Relaxed structures: P63/mmc WS2(0001) on I-42m Cu2HgSiTe4(103)

8 cells of WS2(0001) on 1 of Cu2HgSiTe4(103), with [11-20] along [010]; the film is strained by −0.5% and −3.4% in the plane and +1.6% along its normal. The learned potential PET-MAD placed the film on the substrate, for up to three pairs of terminations. DFT then relaxed up to 6 Å on each side of the interface, with the rest of the substrate held and the rest of the film rigid, and the same atoms of each slab alone.

The interface (14 Cu, 7 Hg, 64 S, 7 Si, 28 Te and 32 W atoms), relaxed in r2SCAN+rVV10:
152
Lattice="6.1213 0 0 -3.0606 10.9123 0 0 0 60.48" pbc="T T F"
Te 1.306 1.284 6.693
Te -1.535 8.102 7.508
Si -2.622 10.261 7.829
Te 4.919 4.153 8.329
Hg 3.11 2.075 8.734
Cu 3.493 6.19 8.72
Te 1.556 10.506 9.335
Cu -0.131 8.555 9.621
Te 1.352 6.487 9.97
Si 0.013 4.392 10.518
Te 1.434 2.368 11.072
Cu -0.013 0.267 11.32
Te -1.427 9.257 11.73
Hg 3.061 6.984 12.167
Te 4.719 4.725 12.615
Cu 3.061 2.815 12.994
Te 4.463 0.69 13.234
Si 0 9.559 13.821
Te 1.402 7.516 14.407
Cu 0 5.391 14.648
Te 1.659 3.481 15.026
Hg 0 1.222 15.475
Te -1.402 9.876 15.923
Cu 3.061 7.966 16.301
Te 4.463 5.84 16.542
Si 3.061 3.797 17.128
Te 4.463 1.754 17.715
Cu 0 10.541 17.955
Te 1.659 8.631 18.334
Hg 0 6.373 18.782
Te 1.659 4.114 19.23
Cu 0 2.204 19.609
Te 1.402 0.079 19.849
Si 3.061 8.948 20.436
Te -1.658 6.905 21.023
Cu 3.061 4.779 21.263
Te 4.719 2.87 21.642
Hg 3.061 0.611 22.09
Te 1.658 9.264 22.538
Cu 0 7.355 22.917
Te 1.402 5.229 23.157
Si 0 3.186 23.744
Te 1.41 1.147 24.32
Cu 3.044 9.948 24.587
Te -1.427 7.992 24.91
Hg 3.043 5.737 25.436
Te 4.671 3.451 25.833
Cu 2.891 1.625 26.358
Te 1.326 10.405 26.439
Si 0.019 8.266 26.976
Cu 0.43 3.952 27.382
Te 1.406 6.244 27.729
Hg 0.39 0.151 28.12
Te 1.872 2.357 28.574
Te -1.287 8.727 29.052
Cu 2.896 7.183 29.552
S 2.645 6.864 31.826
S 2.636 1.372 31.894
S 5.693 1.376 31.886
S 1.097 4.106 31.856
S 4.169 4.103 31.853
S -0.425 6.839 31.869
S -1.977 9.603 31.935
S 1.102 9.595 31.889
W -0.426 5.032 33.449
W 2.632 5.032 33.427
W 1.102 7.766 33.445
W 1.103 2.306 33.461
W 4.162 2.307 33.465
W -1.952 7.763 33.456
W -0.427 10.493 33.493
W 2.62 10.498 33.505
S 1.11 4.125 35.03
S 4.157 4.128 35.03
S -0.422 6.839 35.036
S 2.632 6.835 35.019
S 2.631 1.401 35.063
S 5.692 1.409 35.065
S -1.961 9.561 35.073
S 1.096 9.552 35.07
S 1.1 2.316 38.18
S 4.161 2.316 38.18
S -0.43 5.044 38.18
S 2.63 5.044 38.18
S -1.961 7.772 38.18
S 1.1 7.772 38.18
S -0.43 10.5 38.18
S 2.63 10.5 38.18
W 2.63 1.398 39.762
W 5.691 1.398 39.762
W 1.1 4.126 39.762
W 4.16 4.126 39.762
W -0.431 6.854 39.762
W 2.63 6.854 39.762
W -1.961 9.582 39.762
W 1.1 9.582 39.762
S 1.1 2.315 41.345
S 4.161 2.315 41.345
S -0.43 5.043 41.345
S 2.63 5.043 41.345
S -1.961 7.771 41.345
S 1.1 7.771 41.345
S -0.43 10.499 41.345
S 2.63 10.499 41.345
S 2.631 1.406 44.487
S 5.691 1.406 44.487
S 1.1 4.134 44.487
S 4.161 4.134 44.487
S -0.43 6.862 44.487
S 2.631 6.862 44.487
S -1.96 9.59 44.487
S 1.1 9.59 44.487
W 1.1 2.323 46.069
W 4.161 2.323 46.069
W -0.43 5.051 46.069
W 2.63 5.051 46.069
W -1.961 7.779 46.069
W 1.1 7.779 46.069
W -0.43 10.507 46.069
W 2.63 10.507 46.069
S 2.631 1.406 47.652
S 5.692 1.406 47.652
S 1.101 4.134 47.652
S 4.161 4.134 47.652
S -0.43 6.862 47.652
S 2.631 6.862 47.652
S -1.96 9.591 47.652
S 1.101 9.591 47.652
S 1.093 2.326 50.709
S 4.154 2.326 50.709
S -0.437 5.054 50.709
S 2.623 5.054 50.709
S -1.968 7.782 50.709
S 1.093 7.782 50.709
S -0.437 10.51 50.709
S 2.623 10.51 50.709
W 2.623 1.409 52.292
W 5.683 1.409 52.292
W 1.092 4.137 52.292
W 4.153 4.137 52.292
W -0.438 6.865 52.292
W 2.623 6.865 52.292
W -1.968 9.593 52.292
W 1.092 9.593 52.292
S 1.094 2.324 53.874
S 4.155 2.324 53.874
S -0.436 5.052 53.874
S 2.625 5.052 53.874
S -1.966 7.78 53.874
S 1.094 7.78 53.874
S -0.436 10.508 53.874
S 2.625 10.508 53.874

The strained slab of P63/mmc WS2(0001) alone (64 S and 32 W atoms), relaxed in r2SCAN+rVV10:
96
Lattice="6.1213 0 0 -3.0606 10.9123 0 0 0 35.84" pbc="T T F"
S 2.632 1.364 6.932
S 5.692 1.364 6.932
S 1.101 4.092 6.932
S 4.162 4.091 6.932
S -0.429 6.82 6.932
S 2.632 6.82 6.932
S -1.96 9.548 6.932
S 1.101 9.548 6.932
W 1.102 2.282 8.517
W 4.162 2.282 8.517
W -0.429 5.01 8.517
W 2.632 5.01 8.517
W -1.959 7.738 8.517
W 1.102 7.738 8.517
W -0.428 10.466 8.517
W 2.632 10.466 8.517
S 2.632 1.364 10.102
S 5.693 1.364 10.102
S 1.102 4.092 10.102
S 4.163 4.092 10.102
S -0.428 6.82 10.102
S 2.632 6.82 10.102
S -1.959 9.548 10.102
S 1.102 9.548 10.102
S 1.109 2.288 13.183
S 4.17 2.288 13.183
S -0.421 5.016 13.183
S 2.639 5.016 13.183
S -1.951 7.744 13.183
S 1.109 7.744 13.183
S -0.421 10.472 13.183
S 2.639 10.472 13.183
W 2.639 1.37 14.765
W 5.7 1.37 14.765
W 1.109 4.098 14.765
W 4.17 4.098 14.765
W -0.421 6.827 14.765
W 2.639 6.827 14.765
W -1.952 9.555 14.765
W 1.109 9.555 14.765
S 1.109 2.287 16.348
S 4.17 2.287 16.348
S -0.421 5.015 16.348
S 2.64 5.015 16.348
S -1.951 7.743 16.348
S 1.109 7.743 16.348
S -0.421 10.471 16.348
S 2.64 10.471 16.348
S 2.64 1.378 19.49
S 5.7 1.378 19.49
S 1.11 4.106 19.49
S 4.17 4.106 19.49
S -0.421 6.834 19.49
S 2.64 6.834 19.49
S -1.951 9.562 19.49
S 1.11 9.562 19.49
W 1.109 2.295 21.072
W 4.17 2.295 21.072
W -0.421 5.023 21.072
W 2.64 5.023 21.072
W -1.951 7.751 21.072
W 1.109 7.751 21.072
W -0.421 10.479 21.072
W 2.64 10.479 21.072
S 2.64 1.378 22.655
S 5.701 1.378 22.655
S 1.11 4.106 22.655
S 4.17 4.106 22.655
S -0.42 6.834 22.655
S 2.64 6.834 22.655
S -1.951 9.562 22.655
S 1.11 9.562 22.655
S 1.102 2.298 25.712
S 4.163 2.298 25.712
S -0.428 5.026 25.712
S 2.632 5.026 25.712
S -1.959 7.754 25.712
S 1.102 7.754 25.712
S -0.428 10.482 25.712
S 2.632 10.482 25.712
W 2.632 1.381 27.295
W 5.692 1.381 27.295
W 1.101 4.109 27.295
W 4.162 4.109 27.295
W -0.429 6.837 27.295
W 2.632 6.837 27.295
W -1.959 9.565 27.295
W 1.101 9.565 27.295
S 1.103 2.296 28.877
S 4.164 2.296 28.877
S -0.427 5.024 28.877
S 2.634 5.024 28.877
S -1.957 7.753 28.877
S 1.104 7.753 28.877
S -0.427 10.48 28.877
S 2.634 10.48 28.877

The interface (14 Cu, 7 Hg, 64 S, 7 Si, 28 Te and 32 W atoms), relaxed in r2SCAN+rVV10:
152
Lattice="6.1213 0 0 -3.0606 10.9123 0 0 0 60.48" pbc="T T F"
Te 1.863 9.787 6.672
Te 2.043 5.284 7.147
Cu 3.159 0.348 7.445
Hg 0.484 7.435 7.761
Te 1.195 1.51 8.268
Cu 0.477 4.053 8.569
Si 3.102 10.211 8.814
Te -1.694 8.099 9.405
Cu 2.829 5.99 9.479
Te 4.631 4.17 10.091
Hg 3.065 1.802 10.424
Te 1.664 10.469 10.919
Cu -0.017 8.563 11.288
Te 1.398 6.445 11.565
Si 0 4.408 12.132
Te 1.402 2.365 12.719
Cu 0 0.24 12.959
Te -1.402 9.243 13.338
Hg 3.061 6.984 13.786
Te 4.719 4.725 14.234
Cu 3.061 2.815 14.613
Te 4.463 0.69 14.853
Si 0 9.559 15.44
Te 1.402 7.516 16.026
Cu 0 5.391 16.267
Te 1.659 3.481 16.645
Hg 0 1.222 17.093
Te -1.402 9.876 17.542
Cu 3.061 7.966 17.921
Te 4.463 5.84 18.161
Si 3.061 3.797 18.747
Te 4.463 1.754 19.334
Cu 0 10.541 19.574
Te 1.659 8.631 19.953
Hg 0 6.373 20.401
Te 1.659 4.114 20.849
Cu 0 2.204 21.228
Te 1.402 0.079 21.468
Si 3.061 8.948 22.055
Te -1.658 6.905 22.642
Cu 3.061 4.779 22.882
Te 4.719 2.87 23.261
Hg 3.038 0.645 23.711
Te 1.619 9.276 24.137
Cu -0.016 7.34 24.54
Te 1.421 5.236 24.775
Si 0.009 3.202 25.37
Te 1.357 1.108 25.936
Cu 2.858 9.999 26.275
Te -1.521 8.095 26.478
Hg 3.256 5.566 26.973
Cu 3.46 1.44 27.22
Te 4.915 3.45 27.576
Si 0.491 8.281 27.888
Te 1.497 10.441 28.407
Te 1.349 6.306 28.922
S 3.005 0.141 31.904
S 6.067 0.143 31.906
S 1.475 2.87 31.903
S 4.535 2.871 31.908
S -0.067 5.585 31.927
S 3.014 5.583 31.918
S -1.585 8.32 31.894
S 1.474 8.331 31.907
W -0.055 1.95 33.492
W 3.005 1.949 33.492
W 1.475 4.677 33.498
W 4.534 4.671 33.513
W -0.054 7.405 33.49
W 3.004 7.404 33.486
W -1.586 10.133 33.487
W 1.476 10.137 33.493
S 3.004 0.138 35.076
S 6.069 0.138 35.076
S 1.475 2.865 35.079
S 4.535 2.857 35.084
S -0.053 5.599 35.087
S 3.001 5.6 35.085
S -1.587 8.323 35.071
S 1.476 8.324 35.075
S -0.073 1.951 38.204
S 2.987 1.951 38.204
S 1.457 4.68 38.204
S 4.518 4.68 38.204
S -0.073 7.408 38.204
S 2.987 7.408 38.204
S -1.604 10.136 38.204
S 1.457 10.136 38.204
W 2.987 0.141 39.787
W 6.048 0.141 39.787
W 1.457 2.869 39.787
W 4.517 2.869 39.787
W -0.074 5.597 39.787
W 2.987 5.597 39.787
W -1.604 8.325 39.787
W 1.457 8.325 39.787
S -0.073 1.952 41.369
S 2.987 1.952 41.369
S 1.457 4.68 41.369
S 4.518 4.68 41.369
S -0.073 7.408 41.369
S 2.988 7.408 41.369
S -1.603 10.136 41.369
S 1.457 10.136 41.369
S 2.988 0.133 44.511
S 6.048 0.133 44.511
S 1.457 2.861 44.511
S 4.518 2.861 44.511
S -0.073 5.589 44.511
S 2.988 5.589 44.511
S -1.603 8.318 44.511
S 1.457 8.318 44.511
W -0.073 1.944 46.094
W 2.988 1.944 46.094
W 1.457 4.672 46.094
W 4.518 4.672 46.094
W -0.073 7.4 46.094
W 2.988 7.4 46.094
W -1.603 10.128 46.094
W 1.457 10.128 46.094
S 2.988 0.133 47.676
S 6.049 0.133 47.676
S 1.458 2.861 47.676
S 4.518 2.861 47.676
S -0.073 5.589 47.676
S 2.988 5.589 47.676
S -1.603 8.317 47.676
S 1.458 8.317 47.676
S -0.08 1.941 50.733
S 2.98 1.941 50.733
S 1.45 4.669 50.733
S 4.511 4.669 50.733
S -0.08 7.397 50.733
S 2.98 7.397 50.733
S -1.611 10.125 50.733
S 1.45 10.125 50.733
W 2.98 0.13 52.316
W 6.04 0.13 52.316
W 1.449 2.858 52.316
W 4.51 2.858 52.316
W -0.081 5.586 52.316
W 2.98 5.586 52.316
W -1.611 8.314 52.316
W 1.449 8.314 52.316
S -0.079 1.943 53.898
S 2.982 1.943 53.898
S 1.451 4.671 53.898
S 4.512 4.671 53.898
S -0.079 7.399 53.898
S 2.982 7.399 53.898
S -1.609 10.127 53.898
S 1.451 10.127 53.898
